Relaxed surfaces of Hf7Rh3 (P63mc)

Miller indices refer to the conventional cell with roughly a = 9.1 Å, c = 5.7 Å. A slab's termination, or an adsorbate's site, needn't be the most stable one. Unless it was free, the lattice is the bulk crystal's, which may come from another functional.

A (10-10) slab (28 Hf and 12 Rh atoms), relaxed in r2SCAN:
40
Lattice="5.7343 0 0 0 9.0245 0 0 0 29.4749" pbc="T T F"
Hf 2.674 4.512 7.838
Hf 0.941 1.858 8.141
Hf 0.941 7.167 8.141
Rh 4.138 2.493 8.311
Rh 4.138 6.531 8.311
Hf 3.85 0 9.097
Hf 5.709 4.512 9.523
Rh 1.254 0 9.81
Hf 2.648 2.786 10.485
Hf 2.648 6.238 10.485
Hf 5.509 1.756 11.146
Hf 5.509 7.269 11.146
Rh 4.159 4.512 11.769
Hf 2.833 0 12.105
Hf 0.932 4.512 12.678
Rh 1.287 1.917 13.244
Rh 1.287 7.108 13.244
Hf 3.793 2.726 13.702
Hf 3.793 6.298 13.702
Hf 5.498 0 14.182
Hf 2.631 0 15.293
Hf 0.926 2.726 15.773
Hf 0.926 6.298 15.773
Rh 4.154 1.917 16.231
Rh 4.154 7.108 16.231
Hf 3.799 4.512 16.796
Hf 5.7 0 17.37
Rh 1.292 4.512 17.706
Hf 2.642 1.756 18.329
Hf 2.642 7.269 18.329
Hf 5.515 2.786 18.99
Hf 5.515 6.238 18.99
Rh 4.121 0 19.665
Hf 2.842 4.512 19.952
Hf 0.983 0 20.378
Rh 1.271 2.493 21.163
Rh 1.271 6.531 21.163
Hf 3.808 1.858 21.334
Hf 3.808 7.167 21.334
Hf 5.541 4.512 21.637

A (10-10) slab with H added as an adsorbate (1 H, 56 Hf and 24 Rh atoms), relaxed in r2SCAN with the first 40 atoms held:
81
Lattice="5.7343 9.0245 0 -5.7343 9.0245 0 0 0 29.4749" pbc="T T F"
Hf 2.674 4.512 6.588
Hf 2.674 13.537 6.588
Hf 0.941 1.858 6.891
Hf 0.941 7.167 6.891
Hf 0.941 10.882 6.891
Hf 0.941 16.191 6.891
Rh -1.596 6.531 7.061
Rh 4.138 6.531 7.061
Rh -1.596 11.518 7.061
Rh 4.138 11.518 7.061
Hf -1.885 9.024 7.847
Hf 3.85 9.024 7.847
Hf -0.025 4.512 8.273
Hf -0.025 13.537 8.273
Rh -4.48 9.024 8.56
Rh 1.254 9.024 8.56
Hf -3.086 6.238 9.235
Hf 2.648 6.238 9.235
Hf -3.086 11.811 9.235
Hf 2.648 11.811 9.235
Hf -0.225 1.756 9.896
Hf -0.225 7.269 9.896
Hf -0.225 10.78 9.896
Hf -0.225 16.293 9.896
Rh -1.575 4.512 10.519
Rh -1.575 13.537 10.519
Hf -2.901 9.024 10.855
Hf 2.833 9.024 10.855
Hf 0.932 4.512 11.428
Hf 0.932 13.537 11.428
Rh -4.447 7.108 11.994
Rh 1.287 7.108 11.994
Rh -4.447 10.941 11.994
Rh 1.287 10.941 11.994
Hf -1.941 6.298 12.452
Hf 3.793 6.298 12.452
Hf -1.941 11.751 12.452
Hf 3.793 11.751 12.452
Hf -0.236 9.024 12.932
Hf 5.498 9.024 12.932
Hf -3.106 9.021 14.044
Hf 2.63 9.027 14.047
Hf 0.922 2.718 14.525
Hf 0.921 6.298 14.523
Hf 0.922 11.753 14.526
Hf 0.926 15.315 14.524
Rh -1.585 7.103 14.981
Rh 4.151 7.11 14.979
Rh -1.59 10.938 14.98
Rh 4.141 10.948 14.987
Hf -1.937 13.535 15.534
Hf -1.948 4.516 15.569
Hf -0.04 9.02 16.117
Hf 5.695 9.025 16.111
Rh 1.286 4.52 16.453
Rh 1.285 13.539 16.461
Hf -3.094 7.256 17.085
Hf 2.636 7.266 17.074
Hf -3.102 10.789 17.08
Hf 2.63 10.8 17.097
Hf -0.224 2.785 17.729
Hf -0.235 11.819 17.722
Hf -0.231 15.26 17.727
Hf -0.235 6.222 17.766
Rh -1.621 9.034 18.403
Rh 4.112 9.036 18.399
Hf 2.835 4.525 18.692
Hf -2.858 4.523 18.751
Hf -4.769 9.026 19.126
Hf 0.978 9.001 19.12
Rh 1.287 2.486 19.886
Rh 1.268 6.549 19.932
Rh 1.187 11.451 19.92
Rh 1.254 15.567 19.907
Hf -1.952 7.199 20.085
Hf 3.812 7.186 20.074
Hf -1.922 10.885 20.088
Hf 3.791 10.877 20.105
Hf -0.194 13.526 20.349
Hf -0.181 4.49 20.402
H -2.071 3.85 20.601

A (10-10) slab with H added as an adsorbate (1 H, 56 Hf and 24 Rh atoms), relaxed in r2SCAN with the first 40 atoms held:
81
Lattice="5.7343 9.0245 0 -5.7343 9.0245 0 0 0 29.4749" pbc="T T F"
Hf 2.674 4.512 6.588
Hf 2.674 13.537 6.588
Hf 0.941 1.858 6.891
Hf 0.941 7.167 6.891
Hf 0.941 10.882 6.891
Hf 0.941 16.191 6.891
Rh -1.596 6.531 7.061
Rh 4.138 6.531 7.061
Rh -1.596 11.518 7.061
Rh 4.138 11.518 7.061
Hf -1.885 9.024 7.847
Hf 3.85 9.024 7.847
Hf -0.025 4.512 8.273
Hf -0.025 13.537 8.273
Rh -4.48 9.024 8.56
Rh 1.254 9.024 8.56
Hf -3.086 6.238 9.235
Hf 2.648 6.238 9.235
Hf -3.086 11.811 9.235
Hf 2.648 11.811 9.235
Hf -0.225 1.756 9.896
Hf -0.225 7.269 9.896
Hf -0.225 10.78 9.896
Hf -0.225 16.293 9.896
Rh -1.575 4.512 10.519
Rh -1.575 13.537 10.519
Hf -2.901 9.024 10.855
Hf 2.833 9.024 10.855
Hf 0.932 4.512 11.428
Hf 0.932 13.537 11.428
Rh -4.447 7.108 11.994
Rh 1.287 7.108 11.994
Rh -4.447 10.941 11.994
Rh 1.287 10.941 11.994
Hf -1.941 6.298 12.452
Hf 3.793 6.298 12.452
Hf -1.941 11.751 12.452
Hf 3.793 11.751 12.452
Hf -0.236 9.024 12.932
Hf 5.498 9.024 12.932
Hf -3.103 9.027 14.048
Hf 2.628 9.028 14.044
Hf 0.923 2.719 14.519
Hf 0.929 6.304 14.529
Hf 0.921 11.753 14.524
Hf 0.921 15.331 14.525
Rh -1.587 7.106 14.977
Rh 4.138 7.107 14.983
Rh -1.583 10.946 14.984
Rh 4.153 10.936 14.979
Hf -1.938 4.507 15.542
Hf -1.933 13.546 15.567
Hf -0.04 9.028 16.123
Hf 5.696 9.015 16.12
Rh 1.28 4.496 16.447
Rh 1.264 13.541 16.451
Hf -3.094 7.257 17.081
Hf 2.632 7.283 17.095
Hf -3.092 10.774 17.09
Hf 2.64 10.776 17.076
Hf -0.226 2.771 17.738
Hf -0.216 6.224 17.717
Hf -0.21 11.823 17.757
Hf -0.233 15.272 17.752
Rh -1.61 9.018 18.411
Rh 4.125 8.998 18.411
Hf 2.784 4.503 18.696
Hf 2.847 13.515 18.689
Hf -4.762 8.998 19.138
Hf 0.98 9.067 19.141
Rh 1.343 15.476 19.829
Rh 1.266 2.493 19.904
Rh 1.223 6.541 19.893
Rh 1.257 11.578 19.911
Hf -1.887 7.148 20.071
Hf -1.925 10.897 20.065
Hf 3.793 10.854 20.065
Hf 3.757 7.119 20.173
Hf -0.235 4.5 20.413
Hf -0.341 13.63 20.519
H -1.324 14.918 21.647

A (10-10) slab with H added as an adsorbate (1 H, 56 Hf and 24 Rh atoms), relaxed in r2SCAN with the first 40 atoms held:
81
Lattice="5.7343 9.0245 0 -5.7343 9.0245 0 0 0 29.4749" pbc="T T F"
Hf 2.674 4.512 6.588
Hf 2.674 13.537 6.588
Hf 0.941 1.858 6.891
Hf 0.941 7.167 6.891
Hf 0.941 10.882 6.891
Hf 0.941 16.191 6.891
Rh -1.596 6.531 7.061
Rh 4.138 6.531 7.061
Rh -1.596 11.518 7.061
Rh 4.138 11.518 7.061
Hf -1.885 9.024 7.847
Hf 3.85 9.024 7.847
Hf -0.025 4.512 8.273
Hf -0.025 13.537 8.273
Rh -4.48 9.024 8.56
Rh 1.254 9.024 8.56
Hf -3.086 6.238 9.235
Hf 2.648 6.238 9.235
Hf -3.086 11.811 9.235
Hf 2.648 11.811 9.235
Hf -0.225 1.756 9.896
Hf -0.225 7.269 9.896
Hf -0.225 10.78 9.896
Hf -0.225 16.293 9.896
Rh -1.575 4.512 10.519
Rh -1.575 13.537 10.519
Hf -2.901 9.024 10.855
Hf 2.833 9.024 10.855
Hf 0.932 4.512 11.428
Hf 0.932 13.537 11.428
Rh -4.447 7.108 11.994
Rh 1.287 7.108 11.994
Rh -4.447 10.941 11.994
Rh 1.287 10.941 11.994
Hf -1.941 6.298 12.452
Hf 3.793 6.298 12.452
Hf -1.941 11.751 12.452
Hf 3.793 11.751 12.452
Hf -0.236 9.024 12.932
Hf 5.498 9.024 12.932
Hf -3.103 9.025 14.042
Hf 2.632 9.025 14.042
Hf 0.927 2.725 14.524
Hf 0.927 6.298 14.526
Hf 0.923 11.753 14.52
Hf 0.922 15.326 14.526
Rh -1.581 7.108 14.982
Rh 4.145 7.109 14.987
Rh -1.581 10.94 14.981
Rh 4.153 10.943 14.978
Hf -1.94 4.513 15.547
Hf -1.934 13.54 15.549
Hf -0.037 9.024 16.129
Hf 5.7 9.025 16.116
Rh 1.296 4.51 16.46
Rh 1.286 13.537 16.453
Hf -3.092 7.27 17.081
Hf 2.634 7.264 17.096
Hf -3.088 10.781 17.084
Hf 2.638 10.782 17.072
Hf -0.226 2.793 17.741
Hf -0.225 6.214 17.721
Hf -0.225 11.816 17.735
Hf -0.221 15.268 17.736
Rh -1.61 9.009 18.418
Rh 4.129 9.032 18.403
Hf 2.858 4.518 18.704
Hf 2.849 13.538 18.704
Hf -4.753 9.033 19.132
Hf 0.982 9.034 19.115
Rh 1.283 2.506 19.905
Rh 1.254 11.518 19.917
Rh 1.276 15.56 19.911
Rh 1.273 6.572 19.982
Hf -1.914 7.142 20.092
Hf 3.807 7.174 20.072
Hf -1.921 10.883 20.079
Hf 3.784 10.877 20.078
Hf -0.213 4.498 20.386
Hf -0.182 13.541 20.388
H -0.081 6.5 21.215

A (10-10) slab with O added as an adsorbate (56 Hf, 1 O and 24 Rh atoms), relaxed in r2SCAN with the first 40 atoms held:
81
Lattice="5.7343 9.0245 0 -5.7343 9.0245 0 0 0 29.4749" pbc="T T F"
Hf 2.674 4.512 6.588
Hf 2.674 13.537 6.588
Hf 0.941 1.858 6.891
Hf 0.941 7.167 6.891
Hf 0.941 10.882 6.891
Hf 0.941 16.191 6.891
Rh -1.596 6.531 7.061
Rh 4.138 6.531 7.061
Rh -1.596 11.518 7.061
Rh 4.138 11.518 7.061
Hf -1.885 9.024 7.847
Hf 3.85 9.024 7.847
Hf -0.025 4.512 8.273
Hf -0.025 13.537 8.273
Rh -4.48 9.024 8.56
Rh 1.254 9.024 8.56
Hf -3.086 6.238 9.235
Hf 2.648 6.238 9.235
Hf -3.086 11.811 9.235
Hf 2.648 11.811 9.235
Hf -0.225 1.756 9.896
Hf -0.225 7.269 9.896
Hf -0.225 10.78 9.896
Hf -0.225 16.293 9.896
Rh -1.575 4.512 10.519
Rh -1.575 13.537 10.519
Hf -2.901 9.024 10.855
Hf 2.833 9.024 10.855
Hf 0.932 4.512 11.428
Hf 0.932 13.537 11.428
Rh -4.447 7.108 11.994
Rh 1.287 7.108 11.994
Rh -4.447 10.941 11.994
Rh 1.287 10.941 11.994
Hf -1.941 6.298 12.452
Hf 3.793 6.298 12.452
Hf -1.941 11.751 12.452
Hf 3.793 11.751 12.452
Hf -0.236 9.024 12.932
Hf 5.498 9.024 12.932
Hf -3.106 9.026 14.044
Hf 2.629 9.026 14.048
Hf 0.923 2.737 14.527
Hf 0.921 6.313 14.522
Hf 0.921 11.738 14.518
Hf 0.927 15.335 14.529
Rh -1.604 7.107 14.981
Rh 4.143 7.107 14.976
Rh -1.586 10.935 14.98
Rh 4.156 10.947 14.98
Hf -1.938 13.53 15.542
Hf -1.934 4.521 15.582
Hf -0.048 9.009 16.122
Hf 5.698 9.038 16.115
Rh 1.279 13.506 16.441
Rh 1.255 4.53 16.46
Hf 2.633 7.235 17.082
Hf -3.104 7.285 17.103
Hf -3.089 10.769 17.081
Hf 2.651 10.773 17.089
Hf -0.229 11.789 17.733
Hf -0.218 15.235 17.681
Hf -0.214 2.82 17.77
Hf -0.263 6.231 17.783
Rh -1.602 8.988 18.422
Rh 4.136 8.999 18.394
Hf -2.86 13.492 18.681
Hf 2.793 13.521 18.659
Hf 0.972 8.986 19.131
Hf -4.748 9.087 19.134
Rh 1.431 6.444 19.8
Rh 1.256 2.524 19.928
Rh 1.283 11.5 19.891
Rh 1.148 15.624 19.909
Hf 3.802 10.887 20.043
Hf 3.903 7.149 20.077
Hf -1.943 10.842 20.074
Hf -2.048 7.137 20.277
Hf -0.181 13.522 20.38
Hf -0.279 4.63 20.621
O -1.411 5.828 21.61

A (10-10) slab with O added as an adsorbate (56 Hf, 1 O and 24 Rh atoms), relaxed in r2SCAN with the first 40 atoms held:
81
Lattice="5.7343 9.0245 0 -5.7343 9.0245 0 0 0 29.4749" pbc="T T F"
Hf 2.674 4.512 6.588
Hf 2.674 13.537 6.588
Hf 0.941 1.858 6.891
Hf 0.941 7.167 6.891
Hf 0.941 10.882 6.891
Hf 0.941 16.191 6.891
Rh -1.596 6.531 7.061
Rh 4.138 6.531 7.061
Rh -1.596 11.518 7.061
Rh 4.138 11.518 7.061
Hf -1.885 9.024 7.847
Hf 3.85 9.024 7.847
Hf -0.025 4.512 8.273
Hf -0.025 13.537 8.273
Rh -4.48 9.024 8.56
Rh 1.254 9.024 8.56
Hf -3.086 6.238 9.235
Hf 2.648 6.238 9.235
Hf -3.086 11.811 9.235
Hf 2.648 11.811 9.235
Hf -0.225 1.756 9.896
Hf -0.225 7.269 9.896
Hf -0.225 10.78 9.896
Hf -0.225 16.293 9.896
Rh -1.575 4.512 10.519
Rh -1.575 13.537 10.519
Hf -2.901 9.024 10.855
Hf 2.833 9.024 10.855
Hf 0.932 4.512 11.428
Hf 0.932 13.537 11.428
Rh -4.447 7.108 11.994
Rh 1.287 7.108 11.994
Rh -4.447 10.941 11.994
Rh 1.287 10.941 11.994
Hf -1.941 6.298 12.452
Hf 3.793 6.298 12.452
Hf -1.941 11.751 12.452
Hf 3.793 11.751 12.452
Hf -0.236 9.024 12.932
Hf 5.498 9.024 12.932
Hf -3.103 9.018 14.043
Hf 2.631 9.036 14.054
Hf 0.914 2.714 14.523
Hf 0.912 6.3 14.522
Hf 0.926 11.751 14.518
Hf 0.928 15.325 14.524
Rh -1.6 7.097 14.996
Rh 4.152 7.109 14.969
Rh -1.58 10.943 14.971
Rh 4.131 10.953 15.014
Hf -1.952 13.54 15.539
Hf -1.956 4.522 15.566
Hf -0.043 9.016 16.113
Hf 5.703 9.021 16.107
Rh 1.234 4.534 16.443
Rh 1.332 13.526 16.48
Hf -3.109 7.251 17.105
Hf 2.629 7.275 17.059
Hf -3.098 10.78 17.059
Hf 2.624 10.842 17.142
Hf -0.188 2.746 17.695
Hf -0.252 11.861 17.709
Hf -0.247 15.235 17.727
Hf -0.238 6.229 17.794
Rh -1.625 9.039 18.395
Rh 4.113 9.027 18.369
Hf 2.845 4.542 18.656
Hf 2.724 13.565 18.869
Hf -4.783 9.042 19.126
Hf 0.982 9.002 19.107
Rh 1.321 2.484 19.841
Rh 1.058 11.437 19.94
Rh 1.235 15.551 19.904
Rh 1.279 6.6 19.956
Hf 3.815 7.206 20.058
Hf -1.981 7.257 20.093
Hf -1.891 10.891 20.086
Hf 3.74 10.886 20.118
Hf -0.142 4.501 20.406
Hf -0.314 13.537 20.419
O -1.961 3.801 20.737

A (10-10) slab with C added as an adsorbate (1 C, 56 Hf and 24 Rh atoms), relaxed in r2SCAN with the first 40 atoms held:
81
Lattice="5.7343 9.0245 0 -5.7343 9.0245 0 0 0 29.4749" pbc="T T F"
Hf 2.674 4.512 6.588
Hf 2.674 13.537 6.588
Hf 0.941 1.858 6.891
Hf 0.941 7.167 6.891
Hf 0.941 10.882 6.891
Hf 0.941 16.191 6.891
Rh -1.596 6.531 7.061
Rh 4.138 6.531 7.061
Rh -1.596 11.518 7.061
Rh 4.138 11.518 7.061
Hf -1.885 9.024 7.847
Hf 3.85 9.024 7.847
Hf -0.025 4.512 8.273
Hf -0.025 13.537 8.273
Rh -4.48 9.024 8.56
Rh 1.254 9.024 8.56
Hf -3.086 6.238 9.235
Hf 2.648 6.238 9.235
Hf -3.086 11.811 9.235
Hf 2.648 11.811 9.235
Hf -0.225 1.756 9.896
Hf -0.225 7.269 9.896
Hf -0.225 10.78 9.896
Hf -0.225 16.293 9.896
Rh -1.575 4.512 10.519
Rh -1.575 13.537 10.519
Hf -2.901 9.024 10.855
Hf 2.833 9.024 10.855
Hf 0.932 4.512 11.428
Hf 0.932 13.537 11.428
Rh -4.447 7.108 11.994
Rh 1.287 7.108 11.994
Rh -4.447 10.941 11.994
Rh 1.287 10.941 11.994
Hf -1.941 6.298 12.452
Hf 3.793 6.298 12.452
Hf -1.941 11.751 12.452
Hf 3.793 11.751 12.452
Hf -0.236 9.024 12.932
Hf 5.498 9.024 12.932
Hf -3.102 9.009 14.05
Hf 2.633 9.04 14.05
Hf 0.935 2.648 14.509
Hf 0.935 6.376 14.509
Hf 0.926 11.737 14.527
Hf 0.927 15.336 14.527
Rh -1.593 7.114 14.989
Rh 4.142 7.117 14.991
Rh -1.593 10.932 14.992
Rh 4.141 10.935 14.989
Hf -1.956 4.512 15.532
Hf -1.865 13.537 15.519
Hf -0.052 9.037 16.152
Hf 5.683 9.012 16.153
Rh 1.289 4.512 16.324
Rh 1.28 13.537 16.45
Hf -3.039 7.275 17.145
Hf 2.637 7.338 17.131
Hf -3.098 10.711 17.132
Hf 2.695 10.774 17.145
Hf -0.197 2.839 17.606
Hf -0.196 6.185 17.607
Hf -0.217 11.822 17.782
Hf -0.217 15.251 17.782
Rh 4.142 8.933 18.536
Rh -1.592 9.115 18.535
Hf -2.815 13.537 18.474
Hf 2.778 13.537 18.624
Hf -4.734 8.933 19.217
Hf 1.001 9.114 19.217
Rh 0.944 2.383 19.877
Rh 0.943 6.639 19.878
Rh 1.414 11.55 19.901
Rh 1.413 15.523 19.902
Hf -1.798 7.163 20.099
Hf 3.937 10.886 20.1
Hf 3.558 6.885 20.197
Hf -2.175 11.164 20.198
Hf -0.187 13.536 20.434
C -2.258 13.535 20.853
Hf 1.403 4.511 21.138

A (10-10) slab with C added as an adsorbate (1 C, 56 Hf and 24 Rh atoms), relaxed in r2SCAN with the first 40 atoms held:
81
Lattice="5.7343 9.0245 0 -5.7343 9.0245 0 0 0 29.4749" pbc="T T F"
Hf 2.674 4.512 6.588
Hf 2.674 13.537 6.588
Hf 0.941 1.858 6.891
Hf 0.941 7.167 6.891
Hf 0.941 10.882 6.891
Hf 0.941 16.191 6.891
Rh -1.596 6.531 7.061
Rh 4.138 6.531 7.061
Rh -1.596 11.518 7.061
Rh 4.138 11.518 7.061
Hf -1.885 9.024 7.847
Hf 3.85 9.024 7.847
Hf -0.025 4.512 8.273
Hf -0.025 13.537 8.273
Rh -4.48 9.024 8.56
Rh 1.254 9.024 8.56
Hf -3.086 6.238 9.235
Hf 2.648 6.238 9.235
Hf -3.086 11.811 9.235
Hf 2.648 11.811 9.235
Hf -0.225 1.756 9.896
Hf -0.225 7.269 9.896
Hf -0.225 10.78 9.896
Hf -0.225 16.293 9.896
Rh -1.575 4.512 10.519
Rh -1.575 13.537 10.519
Hf -2.901 9.024 10.855
Hf 2.833 9.024 10.855
Hf 0.932 4.512 11.428
Hf 0.932 13.537 11.428
Rh -4.447 7.108 11.994
Rh 1.287 7.108 11.994
Rh -4.447 10.941 11.994
Rh 1.287 10.941 11.994
Hf -1.941 6.298 12.452
Hf 3.793 6.298 12.452
Hf -1.941 11.751 12.452
Hf 3.793 11.751 12.452
Hf -0.236 9.024 12.932
Hf 5.498 9.024 12.932
Hf -3.104 9.017 14.059
Hf 2.63 9.032 14.059
Hf 0.912 2.669 14.504
Hf 0.912 6.356 14.504
Hf 0.928 11.733 14.541
Hf 0.927 15.341 14.541
Rh -1.6 7.118 14.99
Rh 4.134 7.092 14.982
Rh 4.134 10.931 14.99
Rh -1.599 10.957 14.981
Hf -1.926 4.512 15.569
Hf -1.961 13.537 15.558
Hf 5.659 8.971 16.148
Hf -0.075 9.078 16.148
Rh 1.151 4.512 16.334
Rh 1.291 13.537 16.449
Hf -3.085 7.318 17.12
Hf 2.65 7.257 17.112
Hf 2.649 10.731 17.121
Hf -3.084 10.792 17.111
Hf -0.26 2.778 17.718
Hf -0.26 6.247 17.718
Hf -0.21 11.942 17.805
Hf -0.213 15.13 17.808
Hf 2.577 4.513 18.542
Rh 4.108 8.896 18.516
Rh -1.628 9.154 18.516
Hf -2.813 4.513 18.648
Hf -4.759 9.032 19.13
Hf 0.974 9.018 19.131
C -1.296 13.538 19.705
Rh 1.208 2.467 19.921
Rh 1.208 6.56 19.922
Rh 1.401 11.385 19.978
Rh 1.403 15.689 19.977
Hf 3.859 6.765 20.121
Hf -1.849 7.213 20.102
Hf 3.884 10.837 20.103
Hf -1.874 11.285 20.12
Hf -0.168 4.512 20.429
Hf 0.494 13.538 20.756

A (10-10) slab (56 Hf and 24 Rh atoms), relaxed in r2SCAN with the first 40 atoms held:
80
Lattice="5.7343 9.0245 0 -5.7343 9.0245 0 0 0 29.4749" pbc="T T F"
Hf 2.674 4.512 6.588
Hf 2.674 13.537 6.588
Hf 0.941 1.858 6.891
Hf 0.941 7.167 6.891
Hf 0.941 10.882 6.891
Hf 0.941 16.191 6.891
Rh -1.596 6.531 7.061
Rh 4.138 6.531 7.061
Rh -1.596 11.518 7.061
Rh 4.138 11.518 7.061
Hf -1.885 9.024 7.847
Hf 3.85 9.024 7.847
Hf -0.025 4.512 8.273
Hf -0.025 13.537 8.273
Rh -4.48 9.024 8.56
Rh 1.254 9.024 8.56
Hf -3.086 6.238 9.235
Hf 2.648 6.238 9.235
Hf -3.086 11.811 9.235
Hf 2.648 11.811 9.235
Hf -0.225 1.756 9.896
Hf -0.225 7.269 9.896
Hf -0.225 10.78 9.896
Hf -0.225 16.293 9.896
Rh -1.575 4.512 10.519
Rh -1.575 13.537 10.519
Hf -2.901 9.024 10.855
Hf 2.833 9.024 10.855
Hf 0.932 4.512 11.428
Hf 0.932 13.537 11.428
Rh -4.447 7.108 11.994
Rh 1.287 7.108 11.994
Rh -4.447 10.941 11.994
Rh 1.287 10.941 11.994
Hf -1.941 6.298 12.452
Hf 3.793 6.298 12.452
Hf -1.941 11.751 12.452
Hf 3.793 11.751 12.452
Hf -0.236 9.024 12.932
Hf 5.498 9.024 12.932
Hf -3.101 9.024 14.042
Hf 2.633 9.024 14.041
Hf 0.929 2.725 14.523
Hf 0.929 6.298 14.523
Hf 0.928 11.749 14.525
Hf 0.928 15.325 14.525
Rh -1.579 7.107 14.982
Rh 4.155 7.108 14.983
Rh -1.58 10.941 14.983
Rh 4.155 10.941 14.982
Hf -1.934 4.512 15.549
Hf -1.93 13.537 15.551
Hf -0.031 9.024 16.12
Hf 5.703 9.024 16.121
Rh 1.295 4.512 16.456
Rh 1.292 13.537 16.456
Hf -3.089 7.27 17.082
Hf 2.645 7.267 17.081
Hf -3.089 10.781 17.082
Hf 2.645 10.778 17.082
Hf -0.217 2.783 17.737
Hf -0.217 6.241 17.737
Hf -0.217 11.806 17.739
Hf -0.217 15.267 17.739
Rh -1.61 9.022 18.419
Rh 4.123 9.026 18.419
Hf 2.843 4.512 18.702
Hf 2.841 13.537 18.698
Hf -4.754 9.026 19.131
Hf 0.981 9.022 19.131
Rh 1.272 2.49 19.913
Rh 1.273 6.534 19.912
Rh 1.272 11.513 19.912
Rh 1.271 15.56 19.912
Hf -1.928 7.159 20.085
Hf 3.81 7.162 20.084
Hf -1.925 10.886 20.084
Hf 3.807 10.889 20.085
Hf -0.184 4.512 20.379
Hf -0.18 13.536 20.381

A (10-10) slab with CO added as an adsorbate (1 C, 56 Hf, 1 O and 24 Rh atoms), relaxed in r2SCAN with the first 40 atoms held:
82
Lattice="5.7343 9.0245 0 -5.7343 9.0245 0 0 0 29.4749" pbc="T T F"
Hf 2.674 4.512 6.588
Hf 2.674 13.537 6.588
Hf 0.941 1.858 6.891
Hf 0.941 7.167 6.891
Hf 0.941 10.882 6.891
Hf 0.941 16.191 6.891
Rh -1.596 6.531 7.061
Rh 4.138 6.531 7.061
Rh -1.596 11.518 7.061
Rh 4.138 11.518 7.061
Hf -1.885 9.024 7.847
Hf 3.85 9.024 7.847
Hf -0.025 4.512 8.273
Hf -0.025 13.537 8.273
Rh -4.48 9.024 8.56
Rh 1.254 9.024 8.56
Hf -3.086 6.238 9.235
Hf 2.648 6.238 9.235
Hf -3.086 11.811 9.235
Hf 2.648 11.811 9.235
Hf -0.225 1.756 9.896
Hf -0.225 7.269 9.896
Hf -0.225 10.78 9.896
Hf -0.225 16.293 9.896
Rh -1.575 4.512 10.519
Rh -1.575 13.537 10.519
Hf -2.901 9.024 10.855
Hf 2.833 9.024 10.855
Hf 0.932 4.512 11.428
Hf 0.932 13.537 11.428
Rh -4.447 7.108 11.994
Rh 1.287 7.108 11.994
Rh -4.447 10.941 11.994
Rh 1.287 10.941 11.994
Hf -1.941 6.298 12.452
Hf 3.793 6.298 12.452
Hf -1.941 11.751 12.452
Hf 3.793 11.751 12.452
Hf -0.236 9.024 12.932
Hf 5.498 9.024 12.932
Hf -3.104 9.027 14.049
Hf 2.628 9.025 14.049
Hf 0.922 2.703 14.526
Hf 0.935 6.312 14.522
Hf 0.913 11.739 14.528
Hf 0.922 15.329 14.523
Rh -1.575 7.114 14.976
Rh 4.133 7.099 14.984
Rh -1.602 10.943 14.994
Rh 4.133 10.944 14.982
Hf -1.934 4.521 15.548
Hf -1.947 13.536 15.573
Hf -0.051 9.032 16.138
Hf 5.697 9.007 16.095
Rh 1.284 4.521 16.443
Rh 1.259 13.518 16.442
Hf 2.641 7.242 17.119
Hf -3.075 7.259 17.083
Hf -3.103 10.797 17.121
Hf 2.619 10.777 17.088
Hf -0.252 2.802 17.673
Hf -0.208 6.21 17.741
Hf -0.203 15.236 17.699
Hf -0.241 11.824 17.795
Rh -1.62 9.041 18.423
Rh 4.136 9.015 18.355
Hf 2.786 4.515 18.737
Hf 2.838 13.527 18.689
Hf -4.752 8.986 19.121
Hf 0.953 8.998 19.158
Rh 1.321 15.559 19.843
Rh 1.092 2.421 19.857
Rh 1.338 11.502 19.896
Rh 1.224 6.452 19.994
Hf -1.856 7.173 20.08
Hf 3.834 10.82 20.062
Hf -2.011 10.938 20.136
Hf 3.855 7.147 20.156
Hf -0.302 4.49 20.427
Hf -0.168 13.558 20.5
C -2.261 14.262 20.88
O -2.181 12.898 21.052

A (10-10) slab with CO added as an adsorbate (1 C, 56 Hf, 1 O and 24 Rh atoms), relaxed in r2SCAN with the first 40 atoms held:
82
Lattice="5.7343 9.0245 0 -5.7343 9.0245 0 0 0 29.4749" pbc="T T F"
Hf 2.674 4.512 6.588
Hf 2.674 13.537 6.588
Hf 0.941 1.858 6.891
Hf 0.941 7.167 6.891
Hf 0.941 10.882 6.891
Hf 0.941 16.191 6.891
Rh -1.596 6.531 7.061
Rh 4.138 6.531 7.061
Rh -1.596 11.518 7.061
Rh 4.138 11.518 7.061
Hf -1.885 9.024 7.847
Hf 3.85 9.024 7.847
Hf -0.025 4.512 8.273
Hf -0.025 13.537 8.273
Rh -4.48 9.024 8.56
Rh 1.254 9.024 8.56
Hf -3.086 6.238 9.235
Hf 2.648 6.238 9.235
Hf -3.086 11.811 9.235
Hf 2.648 11.811 9.235
Hf -0.225 1.756 9.896
Hf -0.225 7.269 9.896
Hf -0.225 10.78 9.896
Hf -0.225 16.293 9.896
Rh -1.575 4.512 10.519
Rh -1.575 13.537 10.519
Hf -2.901 9.024 10.855
Hf 2.833 9.024 10.855
Hf 0.932 4.512 11.428
Hf 0.932 13.537 11.428
Rh -4.447 7.108 11.994
Rh 1.287 7.108 11.994
Rh -4.447 10.941 11.994
Rh 1.287 10.941 11.994
Hf -1.941 6.298 12.452
Hf 3.793 6.298 12.452
Hf -1.941 11.751 12.452
Hf 3.793 11.751 12.452
Hf -0.236 9.024 12.932
Hf 5.498 9.024 12.932
Hf 2.63 9.044 14.046
Hf -3.101 9.008 14.052
Hf 0.94 2.647 14.514
Hf 0.937 6.371 14.506
Hf 0.918 11.743 14.529
Hf 0.922 15.331 14.52
Rh -1.589 7.112 14.985
Rh 4.141 7.121 14.987
Rh -1.598 10.937 14.996
Rh 4.145 10.929 14.987
Hf -1.954 4.505 15.52
Hf -1.864 13.545 15.548
Hf -0.059 9.041 16.15
Hf 5.698 9.002 16.15
Rh 1.301 4.515 16.331
Rh 1.271 13.544 16.449
Hf -3.046 7.25 17.13
Hf 2.632 7.358 17.123
Hf -3.102 10.711 17.14
Hf 2.686 10.773 17.134
Hf -0.201 2.847 17.595
Hf -0.195 6.193 17.59
Hf -0.232 11.838 17.794
Hf -0.248 15.216 17.825
Rh 4.166 8.95 18.504
Rh -1.601 9.103 18.511
Hf -2.839 13.555 18.505
Hf 2.805 13.511 18.616
Hf -4.711 8.843 19.201
Hf 0.97 9.13 19.206
Rh 0.939 2.277 19.842
Rh 0.946 6.632 19.862
Rh 1.411 11.584 19.883
Rh 1.483 15.42 19.873
Hf -1.763 7.146 20.084
Hf 3.922 10.866 20.088
Hf 3.524 6.968 20.203
Hf -2.15 11.16 20.211
Hf -0.245 13.541 20.553
Hf 1.162 4.408 21.024
C -2.425 13.299 21.04
O -1.718 14.506 21.63
